Relaxed structures: P6/mmm YGa2(10-11) on P4/nbm BaAl2Te4(100)

5 cells of YGa2(10-11) on 2 of BaAl2Te4(100), with [1-10-1] along [010]; the film is strained by +4.8% and −3.8% in the plane and −0.4% along its normal. The learned potential PET-MAD placed the film on the substrate, for up to three pairs of terminations. DFT then relaxed up to 6 Å on each side of the interface, with the rest of the substrate held and the rest of the film rigid, and the same atoms of each slab alone.

The interface (20 Al, 10 Ba, 50 Ga, 40 Te and 25 Y atoms), relaxed in r2SCAN+rVV10:
145
Lattice="0 8.5429 0 -13.4352 0 0 0 0 48" pbc="T T F"
Te -11.756 2.79 7.17
Te -5.039 2.79 7.17
Te -8.393 5.761 7.169
Te -1.676 5.761 7.169
Al -6.718 4.273 8.53
Al -0.001 4.273 8.53
Al -10.075 4.275 8.556
Al -3.358 4.275 8.556
Ba -6.72 0 8.779
Ba -0.002 0 8.779
Te -8.398 2.844 10.013
Te -1.681 2.844 10.013
Te -11.755 5.702 10.014
Te -5.037 5.702 10.014
Te -11.742 1.444 11.481
Te -5.024 1.444 11.481
Te -8.409 7.101 11.479
Te -1.692 7.101 11.479
Al -10.076 0 12.904
Al -6.718 0 12.904
Al -3.359 0 12.904
Al 0 0 12.904
Ba -6.718 4.271 12.904
Ba 0 4.271 12.904
Te -8.407 1.436 14.339
Te -1.69 1.436 14.339
Te -11.745 7.107 14.339
Te -5.028 7.107 14.339
Te -11.745 2.836 15.739
Te -5.028 2.836 15.739
Te -8.407 5.707 15.739
Te -1.69 5.707 15.739
Ba -6.718 0 17.175
Ba 0 0 17.175
Al -10.076 4.271 17.175
Al -6.718 4.271 17.175
Al -3.359 4.271 17.175
Al 0 4.271 17.175
Te -8.407 2.836 18.611
Te -1.69 2.836 18.611
Te -11.745 5.707 18.611
Te -5.028 5.707 18.611
Te -11.745 1.436 20.011
Te -5.028 1.436 20.011
Te -8.407 7.107 20.011
Te -1.69 7.107 20.011
Al -10.076 0 21.447
Al -6.718 0 21.447
Al -3.359 0 21.447
Al 0 0 21.447
Ba -6.718 4.271 21.447
Ba 0 4.271 21.447
Te -8.402 1.442 22.875
Te -1.675 1.404 22.916
Te -11.748 7.126 22.902
Te -5.036 7.121 22.881
Te -8.413 5.768 24.234
Te -11.725 2.745 24.268
Te -5.009 2.796 24.287
Te -1.614 5.684 24.284
Al -10.076 4.282 25.606
Al -6.665 4.355 25.637
Al -13.39 4.21 25.67
Al -3.308 4.235 25.672
Ba -6.772 0.064 25.777
Ba -13.402 8.514 25.882
Te -4.921 5.941 26.802
Te -8.355 2.879 26.999
Te -1.654 2.84 27.223
Te -11.712 5.669 27.151
Ga -12.401 0.983 29.234
Ga -4.528 2.817 29.422
Ga -1.862 6.357 29.417
Ga -7.154 7.913 29.353
Ga -9.831 4.491 29.649
Y -12.722 3.976 29.71
Y -10.007 7.464 29.745
Y -1.874 0.754 29.79
Y -7.347 2.311 29.849
Y -4.697 5.777 29.806
Ga -4.987 0.436 30.11
Ga -10.431 2.089 30.221
Ga -13.124 7.321 30.244
Ga -7.703 5.608 30.253
Ga -2.475 4.01 30.425
Ga -11.738 6.088 31.88
Ga -3.688 7.842 31.9
Ga -9.111 0.999 31.993
Ga -1.045 2.742 31.972
Ga -6.415 4.414 31.983
Y -12.152 0.761 32.46
Y -4.109 2.4 32.505
Y -1.327 5.93 32.516
Y -6.748 7.611 32.473
Y -9.445 4.135 32.573
Ga -1.798 0.554 32.917
Ga -7.177 2.234 32.928
Ga -12.523 3.931 32.869
Ga -4.421 5.617 32.861
Ga -9.868 7.356 32.903
Ga -5.943 1.181 34.714
Ga -11.317 2.89 34.714
Ga -3.256 4.598 34.714
Ga -8.63 6.307 34.714
Ga -0.569 8.015 34.714
Y -9.014 0.944 35.149
Y -0.953 2.652 35.149
Y -6.327 4.361 35.149
Y -11.701 6.069 35.149
Y -3.64 7.778 35.149
Ga -12.084 0.706 35.584
Ga -4.023 2.415 35.584
Ga -9.397 4.123 35.584
Ga -1.336 5.832 35.584
Ga -6.71 7.541 35.584
Ga -2.781 1.352 37.372
Ga -8.156 3.06 37.372
Ga -0.094 4.769 37.372
Ga -5.468 6.477 37.372
Ga -10.843 8.186 37.372
Y -5.854 1.112 37.783
Y -11.229 2.82 37.783
Y -3.167 4.529 37.783
Y -8.541 6.237 37.783
Y -0.48 7.946 37.783
Ga -8.872 0.836 38.291
Ga -0.811 2.545 38.291
Ga -6.185 4.254 38.291
Ga -11.559 5.962 38.291
Ga -3.498 7.671 38.291
Ga -12.985 1.453 40.161
Ga -4.924 3.162 40.161
Ga -10.298 4.871 40.161
Ga -2.237 6.579 40.161
Ga -7.611 8.288 40.161
Y -2.596 1.222 40.454
Y -7.97 2.93 40.454
Y -13.344 4.639 40.454
Y -5.283 6.347 40.454
Y -10.657 8.056 40.454
Ga -5.428 0.754 40.859
Ga -10.802 2.463 40.859
Ga -2.74 4.172 40.859
Ga -8.114 5.88 40.859
Ga -0.053 7.589 40.859

The strained slab of P6/mmm YGa2(10-11) alone (50 Ga and 25 Y atoms), relaxed in r2SCAN+rVV10:
75
Lattice="0 8.5429 0 -13.4352 0 0 0 0 25.6" pbc="T T F"
Ga -12.376 0.991 7.085
Ga -4.314 2.699 7.085
Ga -9.687 4.407 7.084
Ga -1.627 6.116 7.084
Ga -7.002 7.825 7.085
Y -1.794 0.537 7.432
Y -7.168 2.247 7.431
Y -12.541 3.956 7.431
Y -4.481 5.664 7.432
Y -9.855 7.371 7.432
Ga -4.83 0.306 7.731
Ga -10.204 2.014 7.732
Ga -2.142 3.723 7.731
Ga -7.516 5.431 7.731
Ga -12.89 7.139 7.73
Ga -8.976 0.95 9.616
Ga -0.915 2.659 9.615
Ga -6.29 4.368 9.616
Ga -11.664 6.077 9.617
Ga -3.603 7.785 9.616
Y -12.022 0.69 10.139
Y -3.961 2.399 10.139
Y -9.335 4.107 10.138
Y -1.274 5.816 10.138
Y -6.648 7.524 10.139
Ga -1.691 0.487 10.573
Ga -7.065 2.196 10.574
Ga -12.439 3.905 10.574
Ga -4.378 5.613 10.573
Ga -9.752 7.321 10.573
Ga -5.844 1.132 12.363
Ga -11.218 2.841 12.363
Ga -3.157 4.549 12.363
Ga -8.531 6.258 12.363
Ga -0.47 7.966 12.363
Y -8.914 0.894 12.797
Y -0.853 2.603 12.797
Y -6.227 4.311 12.797
Y -11.601 6.02 12.797
Y -3.54 7.729 12.797
Ga -11.985 0.657 13.233
Ga -3.924 2.366 13.233
Ga -9.298 4.074 13.233
Ga -1.237 5.783 13.233
Ga -6.611 7.492 13.233
Ga -2.682 1.302 15.021
Ga -8.056 3.011 15.021
Ga -13.43 4.72 15.021
Ga -5.369 6.428 15.021
Ga -10.743 8.137 15.021
Y -5.755 1.062 15.432
Y -11.129 2.771 15.432
Y -3.068 4.48 15.432
Y -8.442 6.188 15.432
Y -0.381 7.897 15.432
Ga -8.773 0.787 15.94
Ga -0.712 2.496 15.94
Ga -6.086 4.204 15.94
Ga -11.46 5.913 15.94
Ga -3.399 7.622 15.94
Ga -12.886 1.404 17.81
Ga -4.824 3.113 17.81
Ga -10.199 4.821 17.81
Ga -2.138 6.53 17.81
Ga -7.512 8.239 17.81
Y -2.497 1.173 18.103
Y -7.871 2.881 18.103
Y -13.245 4.59 18.103
Y -5.184 6.298 18.103
Y -10.558 8.007 18.103
Ga -5.328 0.705 18.508
Ga -10.702 2.414 18.508
Ga -2.641 4.122 18.508
Ga -8.015 5.831 18.508
Ga -13.389 7.54 18.508
